Relaxed structures from a DFT study of these cases:
- a regular Si-Si bond with added 2 F near the interface of SiO2 on Si(001) (model 3)
- a regular Si-Si bond near the interface of SiO2 on Si(001) (model 3)

They can include metastable forms and reference structures, such as a clean host or a free molecule. Learned potentials proposed many of the starting structures, and made any amorphous part.

A periodic cell (F2H6O69Si133, charge +2), relaxed in r2SCAN:
210
Lattice="10.8886 0 0 0 10.8886 0 0.5359 0.1607 30.0152" pbc="T T T"
O 2.814 8.202 0.148
O 8.337 2.709 0.25
Si 4.409 4.109 0.606
Si 1.652 7.11 0.559
Si 3.937 9.326 0.591
Si 1.28 1.3 0.676
Si 7.26 1.568 0.744
Si 7.454 7.378 0.729
Si 9.139 9.103 0.704
Si 9.45 3.79 0.803
Si 2.828 5.423 1.834
Si 2.836 0.052 1.942
Si 5.59 8.218 1.921
Si 5.686 2.779 2.05
Si 8.33 5.533 1.954
Si 0.093 8.223 1.953
Si 8.32 10.85 2.087
Si 0.077 2.646 2.16
Si 4.232 6.777 3.226
Si 4.24 1.39 3.302
Si 1.507 4.109 3.307
Si 1.473 9.581 3.306
Si 6.998 4.174 3.37
Si 9.727 6.802 3.355
Si 6.857 9.572 3.386
Si 9.654 1.289 3.478
Si 2.873 8.17 4.623
Si 2.877 2.751 4.684
Si 8.315 2.756 4.748
Si 0.181 5.452 4.732
Si 5.576 5.49 4.704
Si 8.299 8.181 4.689
Si 5.551 0.054 4.754
Si 0.171 10.863 4.793
Si 4.237 4.11 6.046
Si 1.544 6.834 6.045
Si 4.198 9.529 6.043
Si 1.525 1.385 6.069
Si 6.944 1.404 6.086
Si 9.703 4.09 6.082
Si 6.947 6.832 6.063
Si 9.665 9.517 6.081
Si 5.595 2.77 7.444
Si 2.894 5.476 7.434
Si 8.319 5.455 7.429
Si 0.164 8.17 7.43
Si 5.58 8.195 7.434
Si 2.866 10.895 7.438
Si 8.327 10.92 7.44
Si 0.164 2.729 7.462
Si 4.236 1.389 8.755
Si 9.682 1.379 8.827
Si 1.539 4.101 8.776
Si 6.968 4.108 8.808
Si 4.246 6.826 8.815
Si 9.687 6.815 8.766
Si 1.506 9.537 8.797
Si 6.962 9.554 8.767
Si 5.615 0.055 10.111
Si 2.911 2.752 10.146
Si 11.056 5.46 10.124
Si 8.311 8.165 10.127
Si 8.318 2.752 10.21
Si 5.626 5.471 10.195
Si 2.871 8.189 10.19
Si 11.045 10.885 10.19
Si 1.566 1.379 11.482
Si 6.906 1.394 11.542
Si 4.268 4.097 11.534
Si 9.701 4.16 11.513
Si 1.504 6.779 11.52
Si 9.647 9.502 11.498
Si 4.3 9.58 11.459
Si 6.994 6.83 11.552
Si 3 0.069 12.843
Si 11.105 2.783 12.798
Si 8.237 10.836 12.841
Si 2.917 5.455 12.896
Si 10.965 8.094 12.869
Si 5.622 8.235 12.869
Si 5.597 2.777 12.986
Si 8.373 5.5 12.966
Si 1.628 9.445 13.942
Si 9.607 1.441 13.964
Si 1.571 4.068 14.238
Si 4.271 6.889 14.211
Si 7.004 4.156 14.329
Si 6.931 9.519 14.341
Si 4.258 1.4 14.379
Si 9.655 6.842 14.453
Si 11.059 10.859 14.997
Si 2.783 8.169 15.528
Si 8.403 2.677 15.551
Si 11.104 5.371 15.638
Si 5.714 5.677 15.621
F 10.143 9.716 15.667
Si 5.608 10.896 15.731
Si 3.022 2.908 15.758
Si 8.126 8.126 15.859
O 0.895 0.707 16.21
Si 10.12 3.619 16.826
Si 4.212 4.543 16.856
Si 1.791 6.523 16.946
Si 3.947 9.646 16.864
Si 7.314 1.154 16.974
O 2.295 2.471 17.199
Si 0.768 1.911 17.29
Si 6.706 7.001 17.308
O 3.042 5.568 17.386
O 8.487 0.109 17.474
H 3.028 10.601 17.538
Si 8.839 9.416 17.659
O 5.029 3.968 18.133
H 9.695 4.008 18.183
O 10.315 8.992 18.193
O 6.785 2 18.252
O 1.141 7.046 18.335
Si 5.198 8.511 18.425
O 0.345 1.21 18.658
Si 6.308 3.39 18.933
O 9.51 6.491 18.902
O 7.553 4.439 18.968
Si 10.688 7.626 19.022
F 8.003 8.985 18.975
Si 7.95 6.024 19.159
O 5.651 9.878 19.228
O 4.611 7.495 19.565
Si 10.901 1.169 20.232
O 5.797 3.085 20.413
O 9.296 1.057 20.493
O 11.026 8.049 20.541
O 7.708 6.343 20.739
O 0.595 2.535 20.833
Si 5.543 10.367 20.777
O 0.688 10.701 20.82
O 4.607 0.778 20.924
O 3.209 2.958 21.05
Si 4.474 7.625 21.186
Si 4.671 2.346 21.307
O 7.01 10.752 21.302
O 1.514 4.912 21.503
Si 10.928 9.37 21.484
Si 8.546 0.159 21.63
O 2.958 7.223 21.558
O 4.859 9.146 21.601
Si 1.744 3.296 21.665
O 9.351 9.648 21.752
O 5.467 6.617 21.954
Si 6.979 6.104 22.175
Si 2.281 6.02 22.398
O 7.002 4.544 22.633
O 5.179 2.571 22.829
O 0.809 9.102 22.869
O 8.647 0.957 23.024
O 3.468 5.208 23.143
O 1.565 2.764 23.176
O 7.638 6.976 23.373
Si 6.217 3.525 23.629
O 1.335 6.625 23.553
H 2.071 3.173 23.885
Si 0.639 7.998 24.033
O 9.979 7.689 24.251
Si 8.067 1.207 24.498
O 7.206 2.577 24.486
O 5.389 4.426 24.695
Si 3.939 5.121 24.673
Si 8.534 7.198 24.698
O 7.166 10.806 24.936
O 2.802 4.172 25.348
O 4.016 6.582 25.347
O 1.267 8.541 25.405
O 9.328 1.418 25.497
O 8.659 5.787 25.509
O 7.94 8.352 25.68
O 5.424 8.836 25.734
H 2.785 10.545 25.787
Si 6.877 9.548 25.918
O 0.759 2.686 26.166
Si 4.533 7.666 26.43
Si 2.129 9.415 26.451
Si 10.15 2.227 26.617
Si 2.042 3.549 26.62
O 9.344 3.594 26.979
Si 8.948 5.169 26.97
O 3.252 8.408 27.092
O 3.101 2.588 27.376
O 5.269 4.151 27.431
O 6.945 10.164 27.43
O 5.401 6.835 27.538
O 1.644 4.779 27.587
O 1.147 9.996 27.61
O 5.392 1.448 27.728
O 10.171 6.018 27.66
O 10.335 1.194 27.87
O 7.602 5.339 27.852
Si 4.565 2.805 28.009
Si 6.017 5.443 28.087
Si 6.164 0.227 28.465
Si 0.572 5.536 28.513
Si 11.014 10.785 28.567
O 9.906 9.737 29.155
O 1.36 6.743 29.262
H 7.702 7.292 29.316
O 5.098 10.2 29.284
O 7.217 0.917 29.483
O 4.426 3.085 29.612
O 10.915 4.471 29.602
H 2.334 2.372 29.672
O 5.76 5.361 29.705
O 0.878 0.359 29.931

A periodic cell (F2H6O69Si133), relaxed in r2SCAN:
210
Lattice="10.8886 0 0 0 10.8886 0 0.5359 0.1607 30.0152" pbc="T T T"
O 2.813 8.206 0.14
O 8.325 2.72 0.245
Si 4.415 4.112 0.649
Si 1.654 7.117 0.592
Si 3.932 9.33 0.612
Si 1.288 1.323 0.715
Si 9.15 9.115 0.743
Si 7.257 1.578 0.781
Si 9.434 3.796 0.826
Si 7.461 7.397 0.76
Si 2.823 5.426 1.834
Si 5.585 8.231 1.927
Si 2.839 0.057 1.951
Si 8.332 5.541 1.962
Si 0.102 8.226 1.965
Si 5.694 2.787 2.069
Si 8.316 10.862 2.095
Si 0.054 2.654 2.172
Si 4.233 6.78 3.243
Si 4.239 1.397 3.321
Si 1.502 4.112 3.318
Si 1.476 9.588 3.331
Si 7.004 4.184 3.397
Si 9.728 6.807 3.371
Si 6.853 9.581 3.399
Si 9.65 1.289 3.507
Si 2.873 8.174 4.619
Si 2.873 2.757 4.68
Si 0.18 5.456 4.732
Si 5.574 5.492 4.705
Si 8.295 8.186 4.681
Si 5.549 0.058 4.757
Si 8.316 2.759 4.751
Si 0.172 10.873 4.796
Si 1.527 1.395 6.08
Si 6.94 1.411 6.095
Si 4.232 4.114 6.054
Si 9.702 4.094 6.092
Si 1.543 6.839 6.051
Si 6.945 6.838 6.069
Si 4.196 9.531 6.051
Si 9.661 9.522 6.083
Si 5.588 2.772 7.433
Si 2.89 5.479 7.423
Si 8.316 5.461 7.417
Si 0.155 8.176 7.413
Si 5.581 8.201 7.425
Si 2.863 10.901 7.426
Si 8.326 10.922 7.425
Si 0.165 2.735 7.453
Si 4.236 1.388 8.755
Si 9.681 1.38 8.82
Si 1.533 4.109 8.778
Si 6.964 4.11 8.801
Si 4.242 6.83 8.811
Si 9.685 6.822 8.762
Si 1.499 9.54 8.788
Si 6.963 9.561 8.767
Si 5.615 0.058 10.095
Si 2.905 2.751 10.126
Si 11.051 5.473 10.105
Si 8.311 8.171 10.113
Si 8.315 2.751 10.18
Si 5.623 5.474 10.168
Si 2.863 8.194 10.162
Si 11.039 10.885 10.167
Si 4.291 9.581 11.442
Si 1.56 1.374 11.468
Si 6.918 1.388 11.531
Si 4.265 4.098 11.513
Si 9.696 4.162 11.486
Si 1.496 6.795 11.512
Si 6.989 6.83 11.536
Si 9.649 9.505 11.496
Si 11.097 2.791 12.749
Si 5.615 8.235 12.831
Si 8.247 10.843 12.832
Si 2.992 10.948 12.814
Si 5.599 2.777 12.943
Si 2.916 5.463 12.856
Si 8.363 5.493 12.93
Si 10.969 8.108 12.864
Si 9.632 1.454 13.956
Si 1.62 9.472 13.972
Si 1.565 4.07 14.186
Si 4.269 6.888 14.184
Si 4.267 1.391 14.331
Si 6.993 4.152 14.301
Si 6.92 9.51 14.315
Si 9.638 6.83 14.424
Si 11.015 10.844 15.027
Si 8.383 2.677 15.515
Si 2.787 8.153 15.508
F 9.991 9.668 15.462
Si 11.093 5.36 15.587
Si 5.687 5.654 15.59
Si 2.998 2.874 15.672
Si 5.6 10.889 15.697
Si 8.09 8.093 15.828
O 0.631 0.506 16.443
Si 10.104 3.612 16.781
Si 4.181 4.499 16.801
Si 3.942 9.638 16.846
Si 7.309 1.141 16.937
Si 1.782 6.494 16.901
O 2.251 2.336 17.061
Si 0.709 1.881 17.289
Si 6.667 6.981 17.291
O 3.013 5.516 17.36
O 8.48 10.979 17.446
H 3.019 10.597 17.507
Si 8.815 9.391 17.611
O 5.002 3.916 18.082
H 9.684 4.02 18.135
O 10.306 8.958 18.112
O 6.786 1.972 18.239
O 1.125 7.005 18.301
Si 5.177 8.496 18.408
O 0.393 1.422 18.782
Si 6.279 3.361 18.896
O 9.482 6.469 18.869
O 7.516 4.42 18.964
Si 10.667 7.599 18.958
F 8.018 8.979 18.962
Si 7.918 6.009 19.125
O 5.655 9.842 19.245
O 4.571 7.487 19.557
Si 10.873 1.188 20.304
O 5.744 3.067 20.377
O 9.261 1.034 20.507
O 10.999 8.028 20.481
O 7.702 6.331 20.718
Si 5.521 10.338 20.781
O 0.649 10.673 20.788
O 4.588 0.752 20.925
O 0.518 2.476 21.09
O 3.163 2.91 21.071
Si 4.451 7.603 21.174
Si 4.645 2.324 21.294
O 6.978 10.726 21.341
Si 10.897 9.333 21.438
Si 8.523 0.119 21.636
O 1.494 4.862 21.604
O 2.942 7.178 21.563
O 4.819 9.125 21.607
O 9.322 9.602 21.726
Si 1.741 3.25 21.785
O 5.463 6.61 21.941
Si 6.978 6.098 22.154
Si 2.281 5.995 22.444
O 6.994 4.537 22.611
O 5.174 2.564 22.809
O 0.79 9.062 22.818
O 8.666 0.895 23.039
O 3.486 5.202 23.179
O 1.689 2.732 23.309
O 7.642 6.961 23.36
Si 6.219 3.512 23.609
O 1.349 6.625 23.597
H 2.196 3.186 23.99
Si 0.633 8.007 24.026
O 9.974 7.694 24.252
O 7.221 2.561 24.444
Si 8.084 1.195 24.503
O 5.408 4.4 24.697
Si 3.968 5.117 24.708
Si 8.527 7.194 24.695
O 7.171 10.81 24.963
O 2.827 4.189 25.397
O 4.065 6.586 25.354
O 1.265 8.604 25.37
O 9.348 1.436 25.487
O 8.662 5.789 25.508
O 7.925 8.348 25.671
O 5.418 8.855 25.774
H 2.815 10.557 25.821
Si 6.878 9.554 25.951
O 0.766 2.708 26.202
Si 4.536 7.671 26.46
Si 2.125 9.431 26.459
Si 10.153 2.236 26.633
Si 2.054 3.561 26.668
O 9.329 3.597 26.971
Si 8.951 5.177 26.979
O 3.224 8.39 27.082
O 3.116 2.59 27.402
O 5.274 4.159 27.442
O 6.961 10.171 27.455
O 1.659 4.795 27.623
O 10.186 6.017 27.648
O 5.396 6.842 27.568
O 1.129 10.007 27.598
O 5.406 1.45 27.731
O 7.602 5.359 27.847
O 10.323 1.191 27.869
Si 4.584 2.808 28.037
Si 6.019 5.447 28.119
Si 6.167 0.231 28.497
Si 0.57 5.544 28.546
Si 11.016 10.795 28.588
O 9.921 9.75 29.181
O 1.345 6.756 29.286
H 7.719 7.315 29.341
O 5.089 10.198 29.284
O 7.211 0.926 29.506
O 4.457 3.085 29.63
O 10.892 4.467 29.599
H 2.35 2.417 29.733
O 5.773 5.357 29.725
O 0.916 0.392 29.909

A periodic cell (F2H6O69Si133), relaxed in r2SCAN:
210
Lattice="10.8886 0 0 0 10.8886 0 0.5359 0.1607 30.0152" pbc="T T T"
O 2.819 8.214 0.139
O 8.325 2.726 0.236
Si 4.412 4.113 0.628
Si 1.663 7.122 0.59
Si 3.941 9.334 0.613
Si 1.297 1.309 0.699
Si 9.156 9.109 0.746
Si 7.262 1.577 0.762
Si 9.434 3.799 0.829
Si 7.462 7.398 0.762
Si 2.829 5.43 1.829
Si 5.588 8.236 1.931
Si 2.849 0.064 1.95
Si 8.333 5.544 1.965
Si 0.109 8.228 1.966
Si 5.694 2.789 2.051
Si 8.319 10.867 2.085
Si 0.058 2.648 2.157
Si 4.231 6.789 3.243
Si 4.242 1.411 3.319
Si 1.5 4.117 3.308
Si 1.476 9.601 3.329
Si 6.996 4.19 3.391
Si 9.728 6.816 3.372
Si 6.855 9.594 3.397
Si 9.646 1.301 3.499
Si 2.873 8.188 4.619
Si 2.873 2.773 4.677
Si 8.314 2.772 4.746
Si 0.182 5.466 4.729
Si 5.572 5.505 4.704
Si 8.297 8.203 4.68
Si 5.552 0.073 4.755
Si 0.169 10.892 4.789
Si 1.521 1.415 6.075
Si 6.938 1.429 6.096
Si 4.226 4.135 6.056
Si 9.698 4.112 6.089
Si 1.539 6.857 6.05
Si 6.943 6.858 6.065
Si 9.657 9.549 6.079
Si 4.195 9.55 6.051
Si 8.32 0.053 7.432
Si 5.587 2.795 7.43
Si 2.887 5.504 7.428
Si 8.315 5.486 7.413
Si 0.156 8.212 7.405
Si 5.581 8.221 7.427
Si 2.859 10.926 7.422
Si 0.162 2.758 7.452
Si 9.679 6.869 8.746
Si 4.224 1.42 8.751
Si 9.676 1.407 8.821
Si 1.526 4.136 8.782
Si 6.959 4.139 8.797
Si 4.241 6.857 8.818
Si 1.502 9.569 8.792
Si 6.951 9.586 8.78
Si 5.589 0.089 10.097
Si 2.907 2.785 10.135
Si 11.05 5.534 10.083
Si 8.303 8.193 10.123
Si 8.308 2.785 10.177
Si 5.617 5.495 10.175
Si 2.872 8.23 10.174
Si 11.043 10.92 10.166
Si 9.678 4.243 11.448
Si 1.558 1.415 11.475
Si 6.886 1.43 11.518
Si 4.261 4.132 11.54
Si 1.512 6.822 11.512
Si 9.648 9.541 11.486
Si 4.278 9.627 11.478
Si 6.97 6.852 11.551
Si 0.231 2.919 12.683
Si 10.981 8.137 12.842
Si 8.229 10.892 12.788
Si 2.964 0.096 12.865
Si 2.929 5.51 12.896
Si 8.331 5.501 12.949
Si 5.61 8.264 12.856
Si 5.583 2.8 12.977
Si 9.603 1.604 13.791
Si 1.584 9.484 14.015
Si 1.579 4.103 14.213
Si 4.268 6.944 14.252
Si 6.965 9.519 14.305
Si 4.256 1.425 14.395
Si 6.969 4.157 14.37
Si 9.676 6.834 14.372
Si 11.018 0.153 14.836
F 9.714 10.164 15.285
Si 8.396 2.634 15.523
Si 11.09 5.39 15.589
Si 2.771 8.214 15.592
Si 5.7 5.717 15.682
Si 5.621 10.869 15.692
Si 3.008 2.954 15.75
Si 8.25 8.116 15.796
O 0.831 0.851 16.093
Si 10.08 3.649 16.775
Si 4.119 4.626 16.902
Si 4.046 9.614 16.936
Si 7.324 1.051 16.959
Si 1.677 6.591 16.958
Si 0.736 1.978 17.249
O 2.28 2.497 17.198
Si 6.891 6.979 17.322
F 10.834 9.723 17.322
Si 9.254 9.449 17.404
O 2.921 5.628 17.473
O 8.4 10.839 17.58
H 3.186 10.574 17.686
H 9.609 4.007 18.117
O 6.693 1.927 18.186
O 4.929 3.954 18.153
O 0.833 7.2 18.225
Si 5.375 8.432 18.431
O 11.194 1.254 18.619
O 9.335 8.572 18.791
Si 6.203 3.296 18.895
O 7.465 4.307 18.997
Si 7.939 5.848 19.212
O 9.568 6.045 19.183
Si 10.436 7.42 19.196
O 5.984 9.696 19.313
O 4.699 7.422 19.549
Si 10.872 1.094 20.183
O 5.718 2.981 20.384
O 9.272 0.98 20.491
O 11.014 7.895 20.634
O 0.643 10.578 20.694
O 4.631 0.644 20.835
O 7.599 6.268 20.754
Si 5.621 10.26 20.797
O 0.567 2.406 20.894
O 3.164 2.781 21.106
Si 4.478 7.544 21.156
Si 4.646 2.198 21.291
O 1.514 4.808 21.479
O 2.949 7.127 21.472
Si 10.916 9.288 21.468
O 7.005 10.722 21.47
O 4.85 9.066 21.586
Si 1.712 3.192 21.7
Si 8.568 10.999 21.677
O 9.349 9.586 21.775
O 5.414 6.557 22.019
Si 6.923 6.025 22.206
Si 2.264 5.95 22.348
O 6.941 4.457 22.633
O 5.187 2.412 22.806
O 0.82 9.095 22.86
O 8.742 0.923 23.057
O 3.436 5.15 23.13
O 1.514 2.735 23.233
O 7.612 6.887 23.395
O 1.312 6.592 23.48
Si 6.177 3.411 23.617
H 1.98 3.197 23.937
Si 0.629 7.96 23.997
O 9.961 7.657 24.193
Si 8.108 1.165 24.514
O 7.202 2.505 24.473
O 5.32 4.291 24.674
Si 3.917 5.077 24.659
Si 8.536 7.148 24.697
O 7.218 10.751 24.93
O 4.074 6.548 25.299
O 2.743 4.2 25.358
O 1.251 8.466 25.384
O 9.342 1.412 25.528
O 8.698 5.748 25.512
O 7.949 8.302 25.683
O 5.44 8.815 25.727
H 2.757 10.478 25.733
Si 6.898 9.513 25.932
O 0.764 2.686 26.21
Si 4.549 7.633 26.408
Si 2.109 9.359 26.426
Si 10.159 2.214 26.662
Si 2.048 3.551 26.66
O 9.342 3.576 27.009
Si 8.974 5.158 26.993
O 3.246 8.357 27.044
O 3.143 2.59 27.352
O 5.317 4.136 27.423
O 6.955 10.149 27.431
O 5.41 6.813 27.52
O 1.675 4.769 27.644
O 10.21 6.008 27.646
O 1.129 9.959 27.569
O 5.412 1.434 27.721
O 10.35 1.167 27.89
O 7.625 5.361 27.856
Si 4.6 2.8 28.015
Si 6.037 5.435 28.101
Si 6.178 0.217 28.482
Si 0.588 5.54 28.552
Si 11.042 10.756 28.582
O 9.938 9.725 29.181
O 1.364 6.759 29.279
H 7.716 7.321 29.343
O 5.106 10.192 29.284
O 7.231 0.919 29.481
O 4.449 3.091 29.604
O 10.899 4.48 29.614
H 2.342 2.403 29.706
O 5.767 5.36 29.705
O 0.965 0.341 29.895

A periodic cell (F2H6O69Si133), relaxed in r2SCAN:
210
Lattice="10.8886 0 0 0 10.8886 0 0.5359 0.1607 30.0152" pbc="T T T"
O 2.819 8.213 0.139
O 8.325 2.725 0.236
Si 4.411 4.112 0.628
Si 1.663 7.121 0.59
Si 3.941 9.333 0.613
Si 1.296 1.308 0.699
Si 9.155 9.108 0.746
Si 7.261 1.576 0.761
Si 9.434 3.798 0.829
Si 7.461 7.397 0.762
Si 2.828 5.429 1.829
Si 5.588 8.235 1.931
Si 2.848 0.063 1.951
Si 8.332 5.543 1.965
Si 0.108 8.227 1.966
Si 5.694 2.788 2.051
Si 8.318 10.866 2.085
Si 0.058 2.647 2.158
Si 4.231 6.788 3.243
Si 4.242 1.41 3.319
Si 1.499 4.116 3.308
Si 1.476 9.599 3.329
Si 6.996 4.189 3.391
Si 9.728 6.815 3.371
Si 6.855 9.593 3.396
Si 9.646 1.3 3.499
Si 2.873 8.187 4.619
Si 2.873 2.772 4.677
Si 8.314 2.771 4.746
Si 0.181 5.465 4.729
Si 5.572 5.504 4.704
Si 8.297 8.202 4.68
Si 5.552 0.072 4.755
Si 0.169 10.891 4.789
Si 1.52 1.414 6.075
Si 6.938 1.428 6.096
Si 4.226 4.134 6.056
Si 9.698 4.112 6.089
Si 1.539 6.857 6.051
Si 6.943 6.857 6.065
Si 4.195 9.549 6.051
Si 9.657 9.548 6.079
Si 8.32 0.052 7.432
Si 5.587 2.794 7.43
Si 2.887 5.503 7.428
Si 8.315 5.485 7.413
Si 0.156 8.211 7.405
Si 5.581 8.22 7.427
Si 2.859 10.925 7.421
Si 0.162 2.757 7.452
Si 9.679 6.868 8.746
Si 4.224 1.419 8.75
Si 9.676 1.406 8.821
Si 1.526 4.135 8.782
Si 6.959 4.138 8.797
Si 4.241 6.856 8.818
Si 1.502 9.568 8.792
Si 6.951 9.585 8.78
Si 5.589 0.088 10.097
Si 2.907 2.784 10.135
Si 11.05 5.533 10.082
Si 8.303 8.192 10.123
Si 8.308 2.784 10.177
Si 5.617 5.494 10.175
Si 2.872 8.229 10.174
Si 11.043 10.919 10.166
Si 9.678 4.242 11.448
Si 1.558 1.414 11.475
Si 6.886 1.429 11.518
Si 4.261 4.131 11.54
Si 1.512 6.821 11.512
Si 9.648 9.54 11.486
Si 4.278 9.626 11.479
Si 6.97 6.851 11.551
Si 0.232 2.918 12.683
Si 10.981 8.136 12.841
Si 8.229 10.892 12.788
Si 2.963 0.095 12.866
Si 2.929 5.509 12.896
Si 8.331 5.5 12.949
Si 5.61 8.263 12.856
Si 5.583 2.8 12.977
Si 9.604 1.603 13.79
Si 1.583 9.484 14.016
Si 1.58 4.103 14.213
Si 4.268 6.944 14.252
Si 6.966 9.519 14.304
Si 4.257 1.424 14.395
Si 6.969 4.157 14.37
Si 9.676 6.833 14.372
Si 11.018 0.153 14.836
F 9.711 10.169 15.288
Si 8.397 2.633 15.523
Si 11.09 5.39 15.589
Si 2.771 8.214 15.592
Si 5.701 5.716 15.683
Si 5.622 10.869 15.692
Si 3.009 2.953 15.751
Si 8.251 8.116 15.796
O 0.833 0.852 16.092
Si 10.08 3.649 16.775
Si 4.119 4.626 16.903
Si 4.046 9.614 16.935
Si 7.326 1.051 16.958
Si 1.678 6.59 16.959
Si 0.737 1.978 17.249
O 2.281 2.498 17.199
Si 6.891 6.979 17.322
F 10.836 9.721 17.319
Si 9.256 9.449 17.403
O 2.922 5.628 17.473
O 8.401 10.839 17.58
H 3.186 10.575 17.685
H 9.61 4.007 18.117
O 6.694 1.927 18.185
O 4.929 3.954 18.154
O 0.834 7.2 18.226
Si 5.375 8.433 18.431
O 11.193 1.252 18.618
O 9.337 8.573 18.79
Si 6.204 3.296 18.895
O 7.466 4.307 18.997
Si 7.94 5.848 19.213
O 9.568 6.046 19.184
Si 10.437 7.42 19.196
O 5.984 9.697 19.313
O 4.698 7.423 19.549
Si 10.872 1.095 20.182
O 5.72 2.979 20.384
O 9.272 0.982 20.492
O 11.015 7.896 20.634
O 0.644 10.58 20.695
O 4.63 0.644 20.837
O 7.6 6.268 20.755
Si 5.621 10.26 20.798
O 0.568 2.408 20.889
O 3.165 2.783 21.102
Si 4.478 7.544 21.156
Si 4.646 2.199 21.29
O 1.514 4.81 21.478
O 2.949 7.128 21.473
Si 10.916 9.29 21.468
O 7.005 10.723 21.469
O 4.852 9.066 21.587
Si 1.712 3.194 21.697
Si 8.568 11 21.676
O 9.349 9.586 21.773
O 5.414 6.555 22.017
Si 6.923 6.025 22.206
Si 2.263 5.952 22.348
O 6.941 4.457 22.632
O 5.185 2.414 22.806
O 0.819 9.097 22.86
O 8.742 0.922 23.057
O 3.434 5.151 23.13
O 1.514 2.733 23.229
O 7.609 6.886 23.396
O 1.311 6.593 23.479
Si 6.176 3.411 23.616
H 1.978 3.196 23.935
Si 0.627 7.961 23.996
O 9.959 7.659 24.19
Si 8.106 1.165 24.514
O 7.2 2.504 24.472
O 5.321 4.293 24.673
Si 3.916 5.076 24.659
Si 8.535 7.149 24.697
O 7.216 10.75 24.93
O 4.071 6.547 25.3
O 2.743 4.197 25.358
O 1.248 8.465 25.385
O 9.34 1.411 25.529
O 8.7 5.749 25.511
O 7.948 8.302 25.684
O 5.439 8.813 25.727
H 2.753 10.478 25.731
Si 6.896 9.512 25.932
O 0.762 2.685 26.208
Si 4.547 7.633 26.408
Si 2.107 9.359 26.425
Si 10.157 2.213 26.662
Si 2.047 3.55 26.659
O 9.341 3.576 27.01
Si 8.973 5.158 26.993
O 3.244 8.358 27.044
O 3.14 2.589 27.355
O 5.313 4.136 27.422
O 6.953 10.149 27.43
O 5.408 6.813 27.52
O 1.671 4.769 27.64
O 10.207 6.008 27.649
O 1.128 9.96 27.569
O 5.41 1.434 27.721
O 10.349 1.167 27.891
O 7.622 5.36 27.853
Si 4.598 2.799 28.015
Si 6.035 5.434 28.101
Si 6.176 0.217 28.482
Si 0.587 5.54 28.552
Si 11.041 10.756 28.582
O 9.937 9.724 29.18
O 1.364 6.758 29.279
H 7.716 7.32 29.343
O 5.105 10.192 29.284
O 7.23 0.919 29.48
O 4.448 3.09 29.605
O 10.9 4.477 29.614
H 2.342 2.402 29.707
O 5.766 5.359 29.704
O 0.964 0.34 29.895
